Relaxed point defects in Sc2Te3 (Fddd)

Each is one defect in a periodic cell, named by the atoms that it adds and removes. Nearby atoms may have rearranged, and its site needn't be the most stable one. Unless it was free, the lattice is the bulk crystal's, which may come from another functional.

One Te vacancy (Sc24Te35, charge +2), relaxed in HSE06:
59
Lattice="0 -11.6613 0 0 -5.8307 12.3406 -12.3824 -5.8307 0" pbc="T T T"
Sc -11.328 -15.684 0.975
Te -7.226 -13.1 1.015
Te -11.34 -12.915 1.037
Te -7.224 -7.274 1.045
Te -3.08 -7.285 1.025
Te -2.969 -13.113 1.077
Sc -7.209 -10.19 1.058
Sc -3.093 -4.368 1.059
Te -9.303 -16.069 2.979
Te -0.974 -10.275 2.975
Sc -9.25 -13.084 3.083
Sc -5.195 -13.114 3.053
Te -9.303 -10.155 3.072
Te -5.132 -10.211 3.084
Sc -5.109 -7.29 3.055
Sc -1.039 -7.271 3.101
Te -5.169 -4.373 3.085
Te -0.995 -4.343 3.088
Sc -8.978 -7.296 3.284
Sc -1.241 -13.157 3.352
Te -11.276 -18.961 5.008
Sc -11.332 -16.045 5.077
Te -11.345 -13.136 5.112
Te -7.218 -13.135 5.122
Sc -7.202 -10.225 5.122
Te -3.074 -7.304 5.114
Sc -3.11 -4.402 5.128
Te -3.211 -13.129 5.216
Te -7.074 -7.3 5.271
Te -9.287 -16.058 7.193
Te -5.175 -16.037 7.204
Te -9.275 -10.208 7.216
Te -5.171 -10.237 7.214
Te -1.019 -10.211 7.178
Sc -1.012 -7.308 7.192
Te -1.052 -4.394 7.21
Sc -9.295 -18.964 7.265
Sc -5.24 -13.138 7.319
Te -3.247 -7.302 9.096
Te -11.393 -18.954 9.245
Sc -11.348 -16.043 9.213
Sc -3.125 -16.017 9.231
Sc -3.104 -10.242 9.246
Te -7.196 -18.962 9.259
Sc -7.241 -16.037 9.277
Te -11.362 -13.129 9.297
Te -7.299 -13.125 9.318
Te -3.069 -13.13 9.267
Sc -11.365 -10.211 9.25
Sc -7.224 -10.218 9.256
Sc -1.266 -7.348 11.028
Sc -9.28 -18.917 11.245
Te -1.016 -16.146 11.331
Te -9.294 -16.031 11.306
Te -5.167 -16.037 11.299
Sc -5.157 -13.126 11.282
Te -9.316 -10.199 11.317
Te -5.143 -10.216 11.3
Te -1.027 -10.183 11.299

One Te vacancy (Sc24Te35, charge +1, atomic moments summing to 0.6 μB), relaxed in HSE06:
59
Lattice="0 -11.6613 0 0 -5.8307 12.3406 -12.3824 -5.8307 0" pbc="T T T"
Sc -11.332 -15.696 0.975
Te -7.224 -13.105 1.016
Te -11.347 -12.925 1.039
Te -7.235 -7.28 1.049
Te -3.079 -7.292 1.025
Te -2.984 -13.119 1.085
Sc -7.205 -10.197 1.064
Sc -3.099 -4.376 1.061
Te -9.308 -16.061 2.977
Te -0.975 -10.264 2.972
Sc -9.245 -13.076 3.086
Sc -5.201 -13.117 3.061
Te -5.131 -10.215 3.095
Te -9.308 -10.142 3.068
Sc -5.109 -7.294 3.053
Sc -1.037 -7.264 3.101
Te -5.179 -4.377 3.085
Te -0.998 -4.331 3.089
Sc -1.233 -13.148 3.345
Sc -8.987 -7.293 3.286
Te -11.275 -18.966 5.012
Sc -11.334 -16.049 5.074
Te -11.344 -13.136 5.113
Te -7.224 -13.148 5.125
Sc -7.214 -10.241 5.127
Te -3.072 -7.318 5.106
Sc -3.122 -4.407 5.131
Te -3.197 -13.125 5.214
Te -7.08 -7.3 5.271
Te -9.289 -16.047 7.191
Te -5.185 -16.029 7.211
Te -9.285 -10.207 7.213
Te -5.181 -10.233 7.218
Te -1.023 -10.217 7.171
Sc -1.013 -7.304 7.184
Te -1.057 -4.387 7.204
Sc -9.294 -18.959 7.266
Sc -5.24 -13.128 7.311
Te -3.251 -7.304 9.086
Te -11.396 -18.951 9.243
Sc -11.353 -16.038 9.211
Sc -3.125 -16.018 9.23
Sc -3.116 -10.251 9.236
Sc -11.377 -10.206 9.249
Te -7.209 -18.96 9.275
Sc -7.247 -16.038 9.281
Te -11.379 -13.128 9.305
Te -7.303 -13.12 9.319
Te -3.079 -13.136 9.27
Sc -7.235 -10.217 9.257
Sc -1.285 -7.334 11.032
Sc -9.287 -18.907 11.252
Te -1.015 -16.135 11.323
Te -9.303 -16.013 11.314
Te -5.165 -16.032 11.3
Sc -5.163 -13.116 11.288
Te -9.33 -10.201 11.317
Te -5.147 -10.201 11.297
Te -1.035 -10.163 11.296

Zr in place of one Sc atom (Sc47Te72Zr, charge +1), relaxed in r2SCAN+rVV10:
120
Lattice="-8.2549 -5.8307 12.3406 8.2549 -5.8307 12.3406 4.1275 11.6613 12.3406" pbc="T T T"
Te 1.034 -1.459 5.139
Sc 1.031 1.461 5.146
Sc 3.094 -1.455 7.233
Te -1.039 1.453 7.194
Te 3.103 1.469 7.193
Sc 1.032 1.458 9.243
Sc 1.029 -4.374 9.273
Te -3.062 -1.464 9.257
Te 0.999 -1.456 9.252
Te 5.186 -1.458 9.259
Te 1.063 4.372 9.255
Te -5.154 -4.382 11.329
Te -1.037 -4.368 11.316
Te 3.097 -4.376 11.314
Te 7.217 -4.357 11.333
Sc 3.088 -1.455 11.281
Te -1.033 1.454 11.303
Te 3.094 1.464 11.304
Te 3.101 7.288 11.319
Zr -7.224 -4.373 13.386
Sc 1.03 -4.37 13.405
Te -3.1 -1.461 13.376
Te 1.027 -1.452 13.37
Te 5.158 -1.459 13.374
Sc -3.09 1.463 13.4
Sc 5.152 1.462 13.397
Te 1.034 4.369 13.376
Te 5.16 4.378 13.379
Sc 1.028 7.283 13.405
Sc -1.024 -7.283 15.416
Sc 3.09 -7.284 15.445
Te -5.142 -4.37 15.409
Te -1.066 -4.369 15.428
Te 3.124 -4.37 15.43
Te 7.204 -4.372 15.409
Sc -1.026 -1.453 15.439
Sc 3.087 -1.455 15.416
Sc -5.144 -1.422 15.435
Te -1.006 1.458 15.43
Te 3.064 1.457 15.431
Te 7.25 1.462 15.429
Sc -1.032 4.373 15.423
Sc 3.096 4.366 15.441
Sc 7.221 4.374 15.422
Te 3.135 7.285 15.427
Sc 3.082 10.172 15.434
Sc 7.195 -1.421 15.456
Te -3.088 -7.275 17.491
Te 1.03 -7.294 17.489
Te 5.164 -7.281 17.488
Sc 1.028 -4.37 17.455
Te -3.1 -1.468 17.484
Te 1.032 -1.45 17.487
Te 5.15 -1.469 17.49
Te 9.282 -1.453 17.48
Sc -3.097 1.458 17.461
Sc 5.151 1.459 17.463
Te 1.033 4.37 17.487
Te 5.163 4.376 17.486
Sc 1.038 7.284 17.456
Te -1.036 -4.378 19.539
Te 3.095 -4.367 19.541
Te -5.16 1.454 19.548
Te -1.033 1.461 19.543
Te 3.093 1.452 19.547
Te 7.223 1.466 19.546
Te 3.113 7.296 19.531
Te 7.207 7.287 19.531
Sc 3.093 -7.283 19.572
Sc -1.028 -1.458 19.575
Sc 7.22 -1.451 19.577
Sc 3.102 4.371 19.573
Te -1.028 7.284 19.553
Sc 1.031 -10.206 21.599
Te 1.004 -7.291 21.607
Sc -3.089 -4.368 21.608
Sc 1.025 -4.366 21.582
Sc 5.156 -4.366 21.606
Te -3.126 -1.458 21.599
Te 1.063 -1.457 21.6
Te 5.127 -1.458 21.601
Sc -3.091 1.447 21.589
Sc 1.031 1.456 21.611
Sc 5.157 1.458 21.595
Sc 9.282 1.453 21.61
Te -3.069 4.376 21.611
Te 1.006 4.375 21.601
Te 5.192 4.374 21.6
Te 9.255 4.379 21.602
Sc 1.069 7.278 21.565
Sc 9.249 7.295 21.568
Sc 3.113 -7.267 23.614
Sc -1.032 -1.456 23.629
Sc 7.224 -1.456 23.628
Sc 3.102 4.371 23.627
Sc 11.333 4.356 23.619
Te -1.031 -4.375 23.654
Te 3.087 -4.367 23.657
Te -1.032 1.463 23.657
Te 3.095 1.455 23.657
Te 7.224 1.463 23.659
Te 1.023 -7.291 25.715
Te 1.029 -1.461 25.719
Te 5.158 -1.455 25.718
Sc 1.036 1.456 25.743
Te -3.085 4.373 25.716
Te 1.031 4.378 25.719
Te 5.166 4.371 25.715
Te 9.291 4.378 25.721
Te 3.061 -4.366 27.767
Sc 3.093 -1.444 27.782
Te -1.063 1.458 27.773
Te 3.126 1.464 27.776
Te 7.198 1.46 27.778
Sc -1.005 4.343 27.798
Te 1.029 -1.457 29.83
Te 5.158 -1.455 29.828
Sc 1.034 1.459 29.799
Sc 3.097 -1.46 31.912
Te 3.092 1.469 31.898

Zr in place of one Sc atom (Sc47Te72Zr, atomic moments summing to 0.6 μB), relaxed in r2SCAN+rVV10:
120
Lattice="-8.2549 -5.8307 12.3406 8.2549 -5.8307 12.3406 4.1275 11.6613 12.3406" pbc="T T T"
Te 1.035 -1.46 5.136
Sc 1.025 1.464 5.134
Sc 3.09 -1.451 7.227
Te -1.04 1.45 7.191
Te 3.097 1.472 7.19
Te 0.997 -1.455 9.249
Sc 1.025 1.46 9.238
Te 1.059 4.373 9.25
Sc 1.023 -4.373 9.269
Te -3.064 -1.46 9.254
Te 5.183 -1.455 9.253
Te -5.155 -4.41 11.329
Te -1.036 -4.362 11.317
Te 3.093 -4.376 11.308
Te 7.21 -4.357 11.329
Sc 3.087 -1.454 11.278
Te -1.034 1.455 11.303
Te 3.091 1.464 11.3
Te 3.099 7.281 11.319
Sc 1.03 -4.369 13.402
Zr -7.244 -4.343 13.393
Te -3.097 -1.471 13.372
Te 1.032 -1.451 13.371
Te 5.156 -1.465 13.368
Sc -3.102 1.455 13.394
Sc 5.152 1.459 13.397
Te 1.035 4.375 13.375
Te 5.157 4.374 13.377
Sc 1.032 7.294 13.408
Sc -1.025 -7.281 15.417
Sc 3.099 -7.285 15.448
Te -5.148 -4.369 15.406
Te -1.064 -4.369 15.428
Te 3.124 -4.368 15.428
Te 7.185 -4.373 15.434
Sc -1.031 -1.452 15.434
Sc 3.093 -1.452 15.42
Sc 7.216 -1.451 15.434
Sc -5.153 -1.427 15.428
Te -1.013 1.458 15.424
Te 3.066 1.462 15.431
Te 7.248 1.453 15.424
Sc -1.031 4.375 15.422
Sc 3.094 4.381 15.445
Sc 7.215 4.36 15.425
Te 3.133 7.296 15.431
Sc 3.098 10.204 15.415
Te -3.09 -7.273 17.488
Te 1.031 -7.292 17.487
Te 5.167 -7.279 17.486
Sc 1.03 -4.37 17.454
Te -3.101 -1.467 17.482
Te 5.155 -1.466 17.484
Te 9.284 -1.451 17.479
Te 1.028 -1.45 17.483
Sc -3.101 1.459 17.459
Sc 5.157 1.459 17.459
Te 1.028 4.37 17.489
Te 5.161 4.381 17.488
Sc 1.038 7.293 17.457
Te -1.038 -4.383 19.536
Te 3.096 -4.363 19.537
Te 3.095 1.447 19.543
Te -5.163 1.454 19.548
Te -1.035 1.463 19.542
Te 7.227 1.466 19.544
Te 3.104 7.295 19.537
Te 7.204 7.29 19.53
Sc 3.1 -7.284 19.57
Sc -1.032 -1.46 19.572
Sc 7.219 -1.456 19.567
Sc 3.097 4.369 19.573
Te -1.03 7.286 19.553
Sc 1.039 -10.2 21.606
Te 1.002 -7.292 21.602
Sc -3.093 -4.364 21.601
Sc 1.028 -4.37 21.58
Sc 5.153 -4.376 21.604
Te -3.127 -1.454 21.599
Te 1.059 -1.457 21.596
Te 5.13 -1.46 21.598
Sc -3.095 1.456 21.593
Sc 1.032 1.463 21.605
Sc 5.157 1.454 21.589
Sc 9.281 1.455 21.611
Te -3.07 4.38 21.605
Te 1.006 4.376 21.602
Te 5.19 4.373 21.599
Te 9.262 4.381 21.608
Sc 1.049 7.286 21.579
Sc 9.248 7.297 21.564
Sc 3.101 -7.311 23.623
Te -1.035 -4.372 23.648
Te 3.087 -4.386 23.649
Sc -1.031 -1.454 23.627
Sc 7.224 -1.456 23.626
Sc 3.1 4.373 23.627
Sc 11.344 4.352 23.632
Te -1.031 1.466 23.657
Te 3.092 1.455 23.654
Te 7.223 1.465 23.658
Te 1.033 -7.255 25.714
Te 1.03 -1.461 25.719
Te 5.158 -1.458 25.717
Sc 1.034 1.457 25.744
Te -3.077 4.375 25.709
Te 1.031 4.38 25.719
Te 5.166 4.372 25.716
Te 9.287 4.39 25.717
Te 3.06 -4.365 27.77
Sc 3.094 -1.448 27.782
Te -1.061 1.451 27.775
Te 3.125 1.466 27.778
Te 7.198 1.461 27.778
Sc -1.012 4.347 27.791
Te 1.028 -1.457 29.832
Te 5.159 -1.452 29.828
Sc 1.032 1.462 29.802
Sc 3.098 -1.458 31.913
Te 3.095 1.469 31.897

One interstitial Te atom (Sc24Te37), loosely relaxed in r2SCAN+rVV10:
61
Lattice="0 -11.6613 0 0 -5.8307 12.3406 -12.3824 -5.8307 0" pbc="T T T"
Sc -6.983 -10.212 0.943
Te -11.328 -7.282 1.045
Sc -11.321 -16.022 1.083
Te -7.246 -13.181 1.134
Te -11.324 -13.095 1.063
Te -3.054 -13.013 1.06
Te -7.148 -7.265 1.071
Sc -3.076 -4.189 1.094
Te -2.997 -7.029 1.176
Te -9.2 -10.201 3.001
Te -9.252 -16.043 3.107
Sc -9.264 -13.101 3.122
Sc -1.025 -13.058 3.078
Te -1.072 -10.139 3.072
Sc -9.259 -7.311 3.079
Te -5.154 -4.311 3.138
Te -0.967 -4.3 3.128
Sc -5.155 -13.074 3.164
Sc -5.139 -7.217 3.179
Sc -0.942 -7.209 3.187
Te -5.105 -10.168 3.266
Te -11.37 -18.977 5.101
Sc -11.379 -16.036 5.084
Sc -7.237 -10.208 5.145
Te -11.271 -13.1 5.185
Te -7.211 -13.127 5.196
Te -3.061 -13.073 5.182
Te -7.241 -7.279 5.168
Te -3.04 -7.248 5.188
Sc -3.046 -4.322 5.172
Sc -9.41 -18.982 7.147
Te -9.332 -16.057 7.149
Te -5.141 -16.029 7.224
Te -9.304 -10.263 7.171
Te -5.165 -10.22 7.246
Te -0.993 -10.202 7.219
Sc -0.927 -7.28 7.229
Sc -5.125 -13.128 7.272
Te -1.068 -4.36 7.31
Te -7.354 -19.083 9.112
Sc -7.347 -16.101 9.132
Sc -7.253 -10.289 9.239
Sc -11.291 -10.232 9.242
Te -2.977 -7.332 9.177
Te -11.392 -18.958 9.283
Sc -11.327 -16.048 9.276
Te -11.231 -13.143 9.278
Te -3.025 -13.101 9.277
Sc -3.069 -10.201 9.281
Sc -3.209 -16.041 9.424
Te -7.155 -13.211 9.379
Te -5.508 -17.359 10.893
Sc -9.307 -18.982 11.311
Te -0.875 -16.058 11.266
Te -9.24 -16.047 11.32
Te -9.249 -10.225 11.337
Te -1.014 -10.198 11.34
Te -5.143 -10.025 11.321
Sc -0.96 -7.292 11.273
Sc -5.07 -12.866 11.354
Te -4.157 -15.419 12.261

One interstitial Te atom (Sc24Te37), relaxed in HSE06:
61
Lattice="0 -11.6613 0 0 -5.8307 12.3406 -12.3824 -5.8307 0" pbc="T T T"
Sc -6.978 -10.215 0.949
Sc -11.32 -16.023 1.088
Te -7.245 -13.168 1.134
Te -11.317 -13.106 1.067
Te -3.062 -13 1.054
Te -11.335 -7.272 1.054
Te -7.143 -7.28 1.079
Sc -3.073 -4.185 1.103
Te -3.01 -7.025 1.18
Te -9.178 -10.2 2.987
Te -9.259 -16.043 3.107
Sc -9.263 -13.102 3.12
Sc -1.029 -13.056 3.075
Te -1.069 -10.138 3.064
Sc -9.258 -7.308 3.081
Te -5.145 -4.31 3.137
Te -0.975 -4.296 3.124
Sc -5.152 -13.073 3.162
Sc -5.14 -7.219 3.175
Sc -0.944 -7.208 3.178
Te -5.102 -10.168 3.254
Te -11.366 -18.96 5.092
Sc -11.38 -16.033 5.074
Sc -7.231 -10.205 5.134
Te -11.282 -13.108 5.179
Te -7.201 -13.114 5.185
Te -3.067 -13.082 5.174
Te -7.247 -7.287 5.162
Te -3.033 -7.24 5.174
Sc -3.044 -4.324 5.166
Sc -9.411 -18.983 7.154
Te -9.344 -16.068 7.156
Te -5.13 -16.018 7.235
Te -9.293 -10.251 7.18
Te -0.984 -10.19 7.225
Sc -0.934 -7.28 7.24
Sc -5.124 -13.126 7.279
Te -5.174 -10.226 7.254
Te -1.095 -4.372 7.339
Te -7.355 -19.083 9.115
Sc -7.344 -16.104 9.133
Sc -7.247 -10.292 9.245
Sc -11.291 -10.232 9.243
Te -2.979 -7.329 9.191
Te -11.386 -18.96 9.283
Sc -11.329 -16.049 9.277
Te -11.241 -13.145 9.279
Te -3.031 -13.099 9.279
Sc -3.069 -10.2 9.278
Sc -3.22 -16.043 9.44
Te -7.144 -13.212 9.383
Te -5.506 -17.37 10.903
Sc -9.304 -18.977 11.301
Te -9.234 -16.059 11.31
Te -0.878 -16.07 11.266
Te -9.253 -10.213 11.329
Te -1.021 -10.193 11.332
Te -5.133 -10.031 11.312
Sc -0.959 -7.296 11.269
Sc -5.063 -12.871 11.354
Te -4.158 -15.426 12.262

One interstitial Te atom (Sc24Te37, charge -2), loosely relaxed in HSE06:
61
Lattice="0 -11.6613 0 0 -5.8307 12.3406 -12.3824 -5.8307 0" pbc="T T T"
Te -3.461 -13.649 0.915
Te -11.378 -13.122 1.047
Te -7.274 -13.138 1.043
Te -2.079 -10.959 0.979
Te -11.358 -7.287 1.037
Te -7.182 -7.322 1.039
Sc -11.69 -16.033 1.106
Sc -7.182 -10.23 1.058
Te -3.075 -7.504 1.057
Sc -3.022 -4.665 1.103
Sc -1.241 -12.921 2.874
Te -9.307 -16.031 2.982
Sc -5.222 -13.251 3.114
Sc -9.318 -13.136 3.078
Te -5.103 -10.296 3.063
Te -9.266 -10.202 3.064
Sc -5.111 -7.358 3.067
Sc -9.301 -7.265 3.087
Te -5.181 -4.511 3.121
Te -0.988 -4.341 3.103
Sc -0.968 -7.24 3.173
Te -0.945 -10.076 3.679
Te -11.325 -18.929 5.101
Te -3.13 -13.152 5.099
Sc -7.156 -10.206 5.053
Te -7.194 -7.313 5.095
Sc -3.062 -4.4 5.096
Sc -11.097 -16.032 5.231
Te -11.266 -13.071 5.201
Te -7.247 -13.126 5.153
Te -3.075 -7.289 5.171
Te -9.151 -10.187 7.11
Te -0.978 -4.393 7.111
Sc -9.253 -18.933 7.177
Te -5.149 -16.017 7.194
Sc -5.155 -13.114 7.217
Te -5.15 -10.213 7.229
Te -9.173 -16.007 7.293
Te -0.953 -10.181 7.291
Sc -0.993 -7.279 7.266
Sc -11.13 -10.283 9.086
Te -7.179 -18.972 9.244
Te -11.283 -18.914 9.182
Sc -3.033 -16.013 9.153
Te -3.071 -13.095 9.217
Sc -7.168 -16.056 9.317
Sc -11.309 -16.023 9.293
Te -11.357 -13.121 9.335
Te -7.219 -13.149 9.257
Sc -7.208 -10.231 9.282
Sc -3.044 -10.182 9.295
Te -3.116 -7.24 9.252
Te -0.759 -15.653 10.833
Sc -9.282 -18.977 11.253
Te -9.243 -16.056 11.343
Te -5.112 -16.072 11.288
Sc -5.126 -13.172 11.284
Te -5.136 -10.313 11.288
Te -9.286 -10.201 11.308
Te -1.024 -10.081 11.324
Sc -1.151 -7.037 11.405

One interstitial Sc atom (Sc25Te36, charge +1), relaxed in r2SCAN+rVV10:
61
Lattice="0 -11.6613 0 0 -5.8307 12.3406 -12.3824 -5.8307 0" pbc="T T T"
Sc -11.353 -16.073 1.117
Te -7.222 -13.18 1.088
Te -11.343 -13.14 1.087
Te -3.094 -13.12 1.093
Sc -7.252 -10.208 1.143
Te -11.351 -7.338 1.086
Te -7.226 -7.304 1.073
Te -3.101 -7.339 1.07
Sc -3.059 -4.431 1.122
Te -9.251 -16.068 3.141
Te -9.32 -10.252 3.131
Te -5.137 -10.25 3.145
Te -1.061 -10.234 3.134
Sc -9.283 -7.32 3.149
Sc -5.147 -7.325 3.127
Sc -1.058 -7.312 3.127
Te -5.173 -4.404 3.118
Te -1.001 -4.397 3.144
Sc -9.333 -13.172 3.177
Sc -5.155 -13.153 3.239
Sc -0.996 -13.136 3.161
Te -11.348 -19.01 5.189
Sc -11.354 -16.091 5.159
Te -7.239 -13.169 5.209
Te -11.349 -13.145 5.186
Te -3.075 -13.14 5.214
Sc -7.23 -10.245 5.173
Te -7.219 -7.318 5.192
Te -3.095 -7.331 5.193
Sc -3.099 -4.409 5.154
Sc -9.299 -18.97 7.225
Te -9.289 -16.051 7.245
Te -9.301 -10.246 7.234
Te -1.035 -10.237 7.25
Sc -0.99 -7.318 7.21
Te -1.016 -4.402 7.239
Te -5.148 -16.069 7.266
Sc -5.157 -13.146 7.297
Te -5.16 -10.224 7.269
Te -11.377 -18.98 9.269
Te -7.192 -18.986 9.288
Sc -11.335 -16.068 9.294
Sc -7.244 -16.041 9.294
Sc -3.041 -16.023 9.258
Te -11.331 -13.154 9.286
Te -7.26 -13.158 9.31
Te -3.074 -13.149 9.346
Sc -7.256 -10.276 9.271
Sc -3.063 -10.281 9.29
Sc -11.336 -10.235 9.312
Te -3.128 -7.318 9.293
Sc -9.355 -18.983 11.318
Sc -0.966 -7.311 11.336
Sc -5.168 -18.993 11.377
Te -9.276 -16.069 11.365
Te -5.137 -16.077 11.379
Te -1.024 -16.055 11.355
Sc -5.181 -13.144 11.358
Te -9.28 -10.24 11.362
Te -5.168 -10.234 11.371
Te -1.025 -10.232 11.357

One interstitial Sc atom (Sc49Te72, charge +2, atomic moments summing to 0.6 μB), relaxed in r2SCAN+rVV10:
121
Lattice="-8.2549 -5.8307 12.3406 8.2549 -5.8307 12.3406 4.1275 11.6613 12.3406" pbc="T T T"
Sc -0.972 -1.436 3.134
Sc 1.035 1.474 5.121
Te 1.036 -1.462 5.164
Sc 3.105 -1.447 7.246
Te -1.035 1.448 7.202
Te 3.101 1.469 7.205
Sc -3.11 -4.365 9.247
Sc 1.004 -4.317 9.233
Sc 5.211 -4.307 9.209
Sc 1.032 1.462 9.236
Te -3.055 -1.467 9.26
Te 1.015 -1.456 9.283
Te 5.195 -1.437 9.277
Te 1.045 4.372 9.267
Te -5.154 -4.386 11.313
Te -1.025 -4.381 11.31
Te 3.108 -4.378 11.32
Te 7.222 -4.373 11.311
Sc 3.112 -1.386 11.314
Te -1.029 1.435 11.311
Te 3.092 1.484 11.312
Te 3.087 7.291 11.304
Sc -7.213 -4.355 13.407
Sc 0.995 -4.339 13.438
Te -3.093 -1.468 13.367
Te 1.028 -1.452 13.37
Te 5.16 -1.464 13.369
Sc -3.109 1.449 13.399
Sc 5.168 1.466 13.401
Te 1.042 4.365 13.359
Te 5.157 4.382 13.371
Sc 1.075 7.247 13.434
Te -5.13 -4.374 15.43
Te -1.074 -4.385 15.438
Te 3.118 -4.38 15.422
Te 7.189 -4.381 15.427
Sc -5.158 -1.453 15.412
Sc 3.095 -1.45 15.42
Sc 7.227 -1.451 15.437
Sc -1.048 -1.448 15.441
Te -0.994 1.459 15.41
Te 3.06 1.459 15.422
Te 7.26 1.458 15.425
Sc -1.045 4.358 15.396
Sc 3.119 4.358 15.434
Sc 7.228 4.373 15.408
Te 3.138 7.303 15.436
Sc -5.154 -7.283 15.457
Sc -1.076 -7.297 15.468
Sc 3.096 -7.282 15.538
Sc -3.084 1.448 17.437
Sc 5.162 1.452 17.433
Te -3.094 -7.28 17.503
Te 1.015 -7.299 17.504
Te 5.184 -7.277 17.504
Sc 1.026 -4.361 17.472
Te -3.106 -1.468 17.483
Te 5.152 -1.465 17.48
Te 1.028 -1.45 17.476
Te 9.286 -1.444 17.483
Te 1.026 4.371 17.466
Te 5.166 4.384 17.489
Sc 1.023 7.295 17.453
Te -1.038 -4.383 19.537
Te 3.1 -4.365 19.54
Te -5.156 1.451 19.532
Te -1.028 1.465 19.537
Te 3.078 1.455 19.52
Te 7.216 1.465 19.546
Sc 3.055 4.365 19.492
Te -1.031 7.286 19.537
Te 3.1 7.286 19.532
Sc 3.094 -7.281 19.598
Sc -1.037 -1.46 19.565
Sc 7.22 -1.467 19.551
Te 7.231 7.283 19.557
Sc 5.108 1.383 21.539
Sc 1.048 -10.191 21.611
Te 0.995 -7.29 21.598
Sc 1.028 -4.372 21.587
Sc 5.15 -4.4 21.605
Sc -3.084 -4.341 21.608
Te 1.06 -1.459 21.595
Te 5.133 -1.474 21.609
Te -3.134 -1.448 21.602
Sc -3.08 1.442 21.583
Sc 1.009 1.435 21.608
Sc 9.314 1.411 21.568
Te -3.065 4.372 21.565
Te 1.006 4.369 21.567
Te 5.2 4.367 21.587
Te 9.257 4.38 21.586
Sc 3.094 -7.288 23.63
Sc -1.032 -1.455 23.624
Sc 7.213 -1.53 23.642
Te 3.097 1.452 23.646
Sc 3.022 4.359 23.619
Sc 11.433 4.377 23.617
Te -1.03 -4.37 23.655
Te 3.09 -4.37 23.651
Te -1.036 1.472 23.659
Te 7.21 1.47 23.664
Sc 7.232 4.384 23.666
Te 1.026 -7.281 25.708
Te 1.038 -1.462 25.708
Te 5.151 -1.452 25.698
Sc 1.025 1.448 25.748
Te 5.164 4.339 25.717
Te -3.091 4.366 25.721
Te 1.034 4.386 25.722
Te 9.287 4.396 25.716
Te 3.062 -4.368 27.772
Sc 3.091 -1.46 27.771
Te -1.063 1.463 27.773
Te 3.132 1.466 27.765
Te 7.199 1.463 27.758
Te 1.028 -1.47 29.829
Te 5.174 -1.444 29.812
Sc 1.033 1.454 29.787
Sc 3.136 -1.465 31.838
Te 3.118 1.458 31.862

One interstitial Sc atom (Sc25Te36, charge +3), loosely relaxed in HSE06:
61
Lattice="0 -11.6613 0 0 -5.8307 12.3406 -12.3824 -5.8307 0" pbc="T T T"
Sc -11.349 -16.056 1.096
Te -7.194 -13.152 1.055
Te -11.339 -13.138 1.09
Te -3.119 -13.132 1.058
Sc -7.263 -10.191 1.141
Te -11.358 -7.311 1.085
Te -7.214 -7.304 1.071
Te -3.105 -7.316 1.064
Sc -3.043 -4.429 1.144
Te -9.253 -16.053 3.107
Sc -9.317 -13.161 3.144
Sc -0.991 -13.118 3.148
Te -9.318 -10.239 3.124
Te -5.142 -10.231 3.109
Te -1.066 -10.225 3.109
Sc -9.277 -7.306 3.132
Sc -5.153 -7.303 3.127
Sc -1.044 -7.313 3.131
Te -5.173 -4.384 3.103
Te -0.99 -4.38 3.128
Sc -5.159 -13.134 3.241
Sc -11.348 -16.059 5.117
Sc -7.215 -10.228 5.139
Sc -3.098 -4.398 5.137
Te -11.349 -18.972 5.164
Te -11.35 -13.146 5.162
Te -7.243 -13.144 5.189
Te -3.071 -13.144 5.191
Te -7.227 -7.318 5.173
Te -3.09 -7.312 5.175
Sc -9.316 -18.976 7.208
Te -9.294 -16.072 7.231
Te -9.302 -10.217 7.218
Te -1.021 -10.214 7.227
Sc -1.001 -7.316 7.209
Te -1.015 -4.412 7.22
Te -5.141 -16.052 7.263
Sc -5.16 -13.144 7.268
Te -5.173 -10.235 7.264
Sc -3.03 -16.004 9.228
Sc -7.284 -10.282 9.226
Te -11.369 -18.976 9.258
Te -7.173 -18.984 9.304
Sc -11.349 -16.061 9.282
Sc -7.269 -16.024 9.255
Te -7.224 -13.152 9.333
Te -11.329 -13.148 9.261
Te -3.094 -13.131 9.336
Sc -3.053 -10.265 9.254
Sc -11.352 -10.231 9.307
Te -3.141 -7.299 9.304
Sc -9.362 -18.98 11.305
Te -9.272 -16.075 11.333
Te -5.159 -16.09 11.335
Te -1.032 -16.073 11.333
Te -9.286 -10.22 11.331
Te -5.158 -10.202 11.337
Te -1.047 -10.22 11.329
Sc -0.952 -7.314 11.309
Sc -5.153 -18.971 11.373
Sc -5.162 -13.146 11.366

One interstitial Sc atom (Sc25Te36, charge +2, atomic moments summing to 0.6 μB), relaxed in HSE06:
61
Lattice="0 -11.6613 0 0 -5.8307 12.3406 -12.3824 -5.8307 0" pbc="T T T"
Sc -11.352 -16.058 1.1
Te -7.211 -13.156 1.069
Te -11.333 -13.14 1.084
Te -3.103 -13.119 1.071
Sc -7.255 -10.193 1.135
Te -11.36 -7.313 1.082
Te -7.217 -7.303 1.068
Te -3.106 -7.322 1.065
Sc -3.058 -4.423 1.127
Te -9.256 -16.057 3.115
Sc -0.997 -13.123 3.146
Te -9.316 -10.246 3.119
Te -5.142 -10.234 3.119
Te -1.06 -10.225 3.112
Sc -9.281 -7.31 3.133
Sc -5.151 -7.306 3.118
Sc -1.051 -7.307 3.119
Te -5.177 -4.385 3.106
Te -0.994 -4.382 3.126
Sc -9.329 -13.165 3.155
Sc -5.155 -13.137 3.232
Sc -11.351 -16.069 5.128
Sc -7.224 -10.229 5.148
Sc -3.096 -4.396 5.133
Te -11.346 -18.98 5.162
Te -11.355 -13.146 5.16
Te -7.239 -13.145 5.186
Te -3.076 -13.14 5.194
Te -7.227 -7.316 5.17
Te -3.09 -7.311 5.172
Sc -9.308 -18.966 7.211
Te -9.293 -16.058 7.235
Te -9.299 -10.219 7.223
Te -1.025 -10.214 7.237
Sc -0.995 -7.313 7.199
Te -1.017 -4.409 7.224
Te -5.14 -16.052 7.259
Sc -5.161 -13.142 7.28
Te -5.166 -10.231 7.258
Sc -3.036 -16.006 9.236
Sc -7.262 -10.28 9.244
Te -11.369 -18.974 9.256
Te -7.188 -18.985 9.283
Sc -11.34 -16.059 9.279
Sc -7.249 -16.035 9.275
Te -7.243 -13.158 9.31
Te -11.336 -13.146 9.262
Te -3.086 -13.135 9.333
Sc -3.062 -10.269 9.265
Sc -11.343 -10.229 9.301
Te -3.131 -7.303 9.287
Sc -9.355 -18.976 11.298
Te -9.271 -16.073 11.34
Te -1.026 -16.064 11.332
Sc -5.172 -13.137 11.349
Te -9.285 -10.219 11.335
Te -5.157 -10.215 11.344
Te -1.043 -10.215 11.329
Sc -0.961 -7.308 11.311
Sc -5.163 -18.979 11.363
Te -5.141 -16.074 11.352
